Relaxed structures: Cmcm HfSi2(021) on P63/mmc Ru(0001)

2 cells of HfSi2(021) on 9 of Ru(0001), with [100] along [5-4-10]; the film is strained by −0.6% and −3.7% in the plane and +1.6% along its normal. The learned potential PET-MAD placed the film on the substrate, for up to three pairs of terminations. DFT then relaxed up to 6 Å on each side of the interface, with the rest of the substrate held and the rest of the film rigid, and the same atoms of each slab alone.

The interface (16 Hf, 54 Ru and 32 Si atoms), relaxed in r2SCAN+rVV10:
102
Lattice="-1.3496 7.0126 0 -8.0975 0 0 0 0 38.4" pbc="T T F"
Ru -8.097 1.557 7.007
Ru -5.398 1.557 7.007
Ru -2.698 1.557 7.007
Ru -6.747 3.895 7.007
Ru -4.048 3.895 7.007
Ru -1.349 3.895 7.007
Ru -8.097 6.232 7.007
Ru -5.398 6.232 7.007
Ru -2.698 6.232 7.007
Ru -6.748 0.779 9.059
Ru -4.049 0.779 9.059
Ru -1.349 0.779 9.059
Ru -8.097 3.117 9.059
Ru -5.398 3.117 9.059
Ru -2.699 3.117 9.059
Ru -6.748 5.455 9.059
Ru -4.049 5.455 9.059
Ru -1.349 5.455 9.059
Ru -8.098 1.557 11.21
Ru -5.399 1.557 11.21
Ru -2.7 1.557 11.21
Ru -6.749 3.895 11.21
Ru -4.049 3.895 11.21
Ru -1.35 3.895 11.21
Ru -8.098 6.232 11.21
Ru -5.399 6.232 11.21
Ru -2.7 6.232 11.21
Ru -6.763 0.761 13.338
Ru -5.407 3.106 13.349
Ru -4.05 0.756 13.357
Ru -1.35 0.761 13.351
Ru -8.1 3.113 13.356
Ru -2.697 3.105 13.354
Ru -6.744 5.44 13.364
Ru -1.357 5.442 13.353
Ru -4.045 5.456 13.352
Ru -5.402 1.53 15.439
Ru -8.139 1.587 15.445
Ru -4.045 3.92 15.422
Ru -2.715 1.538 15.452
Ru -6.776 3.888 15.462
Ru -1.34 3.891 15.48
Ru -8.096 6.197 15.471
Ru -5.397 6.209 15.505
Ru -2.705 6.242 15.491
Ru -6.808 0.796 17.432
Ru -5.296 3.074 17.445
Ru -2.766 3.079 17.491
Ru -4.048 0.774 17.581
Ru -1.354 0.808 17.556
Ru -4.006 5.438 17.602
Ru -1.331 5.421 17.57
Ru -6.758 5.454 17.666
Ru -8.189 3.077 17.753
Si -5.661 0.186 19.274
Si -6.469 3.672 19.258
Si -2.486 6.326 19.474
Si -1.723 2.89 19.579
Hf -4.284 2.34 20.179
Hf -4.983 5.821 20.244
Hf -7.672 1.521 20.447
Hf -8.34 5.072 20.469
Si -2.136 0.952 21.14
Si -2.816 4.466 21.183
Si -6.071 3.739 21.53
Si -5.398 0.258 21.557
Si -8.202 3.249 22.445
Si -8.883 6.761 22.457
Si -3.299 2.552 22.807
Si -3.98 6.05 22.836
Hf -5.897 1.961 23.518
Hf -6.573 5.46 23.519
Hf -1.164 1.195 23.779
Hf -1.827 4.702 23.792
Si -3.736 0.602 24.47
Si -4.404 4.11 24.469
Si -7.652 3.399 24.819
Si -8.327 6.905 24.819
Si -1.654 2.905 25.771
Si -2.329 6.412 25.771
Si -4.876 2.199 26.107
Si -5.551 5.706 26.107
Hf -7.46 1.605 26.778
Hf -8.135 5.112 26.778
Hf -2.744 0.84 27.067
Hf -3.419 4.347 27.067
Si -5.314 0.255 27.731
Si -5.989 3.761 27.731
Si -1.066 3.057 28.146
Si -1.741 6.563 28.146
Si -3.185 2.563 29.076
Si -3.859 6.069 29.076
Si -6.51 1.833 29.437
Si -7.185 5.34 29.437
Hf -1.009 1.229 30.127
Hf -1.683 4.735 30.127
Hf -4.338 0.483 30.3
Hf -5.012 3.989 30.3
Si -7.521 3.438 31
Si -8.196 6.945 31
Si -3.003 2.6 31.421
Si -3.678 6.106 31.421

The strained slab of Cmcm HfSi2(021) alone (16 Hf and 32 Si atoms), relaxed in r2SCAN+rVV10:
48
Lattice="-1.3496 7.0126 0 -8.0975 0 0 0 0 25.6" pbc="T T F"
Si -5.657 0.174 6.696
Si -6.332 3.681 6.696
Si -1.811 2.867 7.058
Si -2.486 6.374 7.058
Hf -4.32 2.288 7.774
Hf -4.995 5.794 7.774
Hf -7.635 1.547 7.977
Hf -8.31 5.053 7.977
Si -2.127 0.946 8.629
Si -2.802 4.452 8.629
Si -5.477 0.208 9.029
Si -6.151 3.714 9.029
Si -8.266 3.23 9.938
Si -8.941 6.737 9.938
Si -3.315 2.535 10.335
Si -3.99 6.042 10.335
Hf -5.91 1.939 11.017
Hf -6.584 5.445 11.017
Hf -1.181 1.18 11.316
Hf -1.856 4.686 11.316
Si -3.746 0.583 11.978
Si -4.421 4.089 11.978
Si -7.665 3.383 12.329
Si -8.339 6.889 12.329
Si -1.667 2.889 13.281
Si -2.342 6.395 13.281
Si -4.888 2.183 13.617
Si -5.563 5.69 13.617
Hf -7.473 1.589 14.287
Hf -8.147 5.095 14.287
Hf -2.757 0.824 14.576
Hf -3.432 4.33 14.576
Si -5.327 0.238 15.241
Si -6.002 3.745 15.241
Si -1.079 3.041 15.656
Si -1.754 6.547 15.656
Si -3.197 2.547 16.586
Si -3.872 6.053 16.586
Si -6.523 1.817 16.947
Si -7.197 5.323 16.947
Hf -1.021 1.213 17.637
Hf -1.696 4.719 17.637
Hf -4.35 0.467 17.809
Hf -5.025 3.973 17.809
Si -7.534 3.422 18.509
Si -8.209 6.928 18.509
Si -3.016 2.583 18.931
Si -3.691 6.09 18.931
